Relaxed point defects in Cs2InGaS3Te (C2/c)

Each is one defect in a periodic cell, named by the atoms that it adds and removes. Nearby atoms may have rearranged, and its site needn't be the most stable one. Unless it was free, the lattice is the bulk crystal's, which may come from another functional.

Sb in place of one Te atom (Cs16Ga8In8S24SbTe7, charge -1), loosely relaxed in r2SCAN+rVV10:
64
Lattice="11.3249 0 -0.004 0 11.3343 0 -2.8903 0 16.4512" pbc="T T T"
Sb 2.306 4.901 1.031
Te 8.017 10.518 1.19
S 10.499 2.036 1.324
S 4.86 7.76 1.279
Cs 7.718 4.882 1.944
Cs 10.774 7.685 1.901
Cs 2.013 10.596 1.947
Cs 4.957 2.168 1.951
In 0.69 3.488 2.697
Ga 3.591 6.405 2.678
Ga 9.332 0.788 2.804
In 6.272 9.073 2.776
S 7.809 1.967 4.037
S 2.186 7.685 4.029
S 4.94 5.13 4.112
S 4.949 10.675 4.117
S 10.589 10.743 4.146
S 10.581 4.952 4.154
S 7.714 7.661 4.214
S 1.996 1.998 4.263
Ga 6.208 6.464 5.442
Ga 0.528 0.786 5.48
In 9.242 3.39 5.474
In 3.604 9.089 5.452
Cs 2.172 4.916 6.249
Cs -0.754 7.785 6.246
Cs 4.874 2.132 6.273
Cs 7.803 10.524 6.3
S 5.035 7.731 6.947
S -0.729 1.969 6.981
Te 7.58 4.92 7.089
Te 1.943 10.586 7.098
Te 6.498 0.732 9.386
Te 0.831 6.391 9.375
S 3.406 3.618 9.521
S 9.07 9.29 9.522
Cs 9.223 3.535 10.145
Cs 6.312 6.499 10.142
Cs 0.652 0.826 10.155
Cs 3.561 9.2 10.165
In 4.846 2.254 10.99
Ga 2.224 4.875 11.013
In -0.814 7.919 10.984
Ga 7.888 10.543 11.018
S -2.149 0.579 12.33
S 0.736 3.692 12.273
S 3.515 6.242 12.319
S -2.149 6.347 12.339
S 6.395 9.366 12.277
S 3.521 0.681 12.352
S 6.296 3.689 12.384
S 0.631 9.358 12.381
Ga 4.797 4.869 13.637
Ga -0.863 10.538 13.642
In 2.176 2.264 13.691
In 7.845 7.93 13.681
Cs 0.741 6.502 14.542
Cs 6.388 0.818 14.571
Cs -2.233 3.526 14.554
Cs 3.413 9.226 14.588
S 3.639 3.607 15.141
S -2.048 9.3 15.143
Te 6.133 6.439 15.248
Te 0.507 0.732 15.271

Sb in place of one Te atom (Cs16Ga8In8S24SbTe7, charge +1), relaxed in r2SCAN+rVV10:
64
Lattice="11.3249 0 -0.004 0 11.3343 0 -2.8903 0 16.4512" pbc="T T T"
Te 7.817 10.814 1.139
S 5.36 7.523 1.151
S 10.578 2.158 1.344
Sb 1.857 5.674 1.509
Cs 1.928 10.6 1.811
Cs 4.98 2.144 1.902
Cs 7.945 4.77 1.882
Cs 10.325 8.019 1.965
Ga 4.139 6.298 2.549
Ga 9.32 0.896 2.775
In 6.376 9.1 2.753
In 0.649 3.528 2.881
S 2.208 7.37 3.47
S 5.104 4.943 4.037
S 4.78 10.519 3.975
S 10.559 10.792 4.044
S 7.813 2.012 4.064
S 2.059 1.978 4.213
S 10.562 4.998 4.288
S 7.701 7.695 4.295
Ga 0.533 0.771 5.394
Ga 6.253 6.364 5.428
In 3.558 8.951 5.36
In 9.234 3.378 5.562
Cs 4.825 1.99 6.313
Cs 2.219 4.895 6.297
Cs 7.925 10.638 6.344
Cs -1.016 7.623 6.515
S 4.799 7.457 6.811
Te 1.745 10.296 6.904
S -0.64 1.942 6.958
Te 7.469 4.812 7.146
Te 6.497 0.739 9.381
Te 0.898 6.433 9.391
S 3.431 3.64 9.544
S 9.109 9.307 9.533
Cs 0.69 0.791 10.127
Cs 9.236 3.541 10.201
Cs 6.271 6.467 10.199
Cs 3.559 9.242 10.167
In 4.865 2.27 11.01
Ga 2.23 4.884 11.039
In -0.775 7.939 11.007
Ga 7.898 10.556 11.009
S -2.138 0.6 12.315
S 0.74 3.687 12.275
S 6.41 9.359 12.25
S 3.534 0.699 12.368
S 3.505 6.247 12.371
S -2.116 6.365 12.353
S 6.281 3.687 12.461
S 0.631 9.365 12.46
In 2.183 2.269 13.695
Ga 4.792 4.897 13.702
In 7.847 7.935 13.671
Ga -0.88 10.577 13.666
Cs 6.448 0.789 14.523
Cs 3.506 9.219 14.489
Cs -2.228 3.631 14.586
Cs 0.739 6.46 14.578
S -2.089 9.336 15.148
S 3.575 3.659 15.187
Te 0.463 0.817 15.311
Te 6.204 6.434 15.31

Sb in place of one Te atom (Cs16Ga8In8S24SbTe7, atomic moments summing to 0.4 μB), loosely relaxed in r2SCAN+rVV10:
64
Lattice="11.3249 0 -0.004 0 11.3343 0 -2.8903 0 16.4512" pbc="T T T"
Sb 2.291 4.906 1.102
Te 7.933 10.598 1.187
S 10.506 2.031 1.309
S 4.874 7.722 1.277
Cs 7.744 4.838 1.925
Cs 2.042 10.543 1.928
Cs 5.061 2.061 1.958
Cs 10.579 7.851 1.992
Ga 3.664 6.437 2.746
Ga 9.33 0.796 2.803
In 0.64 3.42 2.758
In 6.267 9.069 2.776
S 2.162 7.648 3.996
S 7.831 1.974 4.056
S -0.725 4.982 4.122
S 4.954 5.078 4.089
S 4.934 10.644 4.127
S 10.596 10.747 4.126
S 2.051 1.975 4.208
S 7.711 7.648 4.196
Ga 0.559 0.782 5.445
Ga 6.216 6.441 5.427
In 3.582 9.056 5.445
In 9.272 3.408 5.464
Cs 4.869 2.118 6.304
Cs 2.174 4.891 6.274
Cs -0.783 7.779 6.303
Cs 7.812 10.528 6.307
S -0.648 2.014 6.939
S 5 7.673 6.914
Te 7.595 4.918 7.067
Te 1.933 10.57 7.068
Te 6.497 0.742 9.395
Te 0.85 6.421 9.392
S 3.411 3.633 9.517
S 9.075 9.313 9.524
Cs 0.633 0.817 10.146
Cs 9.224 3.547 10.132
Cs 6.303 6.492 10.142
Cs 3.562 9.22 10.165
In 4.833 2.262 10.992
Ga 2.232 4.885 11.014
In -0.808 7.95 10.989
Ga 7.881 10.549 11.025
S 0.733 3.699 12.258
S 3.523 6.248 12.334
S -2.143 6.364 12.327
S 6.395 9.361 12.282
S -2.159 0.576 12.351
S 3.503 0.689 12.351
S 6.272 3.69 12.404
S 0.627 9.381 12.411
In 2.169 2.277 13.682
Ga 4.789 4.875 13.668
In 7.846 7.93 13.682
Ga -0.878 10.543 13.673
Cs -2.231 3.526 14.44
Cs 0.748 6.514 14.477
Cs 3.45 9.205 14.539
Cs 6.38 0.832 14.552
S 3.59 3.638 15.166
S -2.047 9.278 15.169
Te 0.484 0.786 15.287
Te 6.193 6.403 15.288
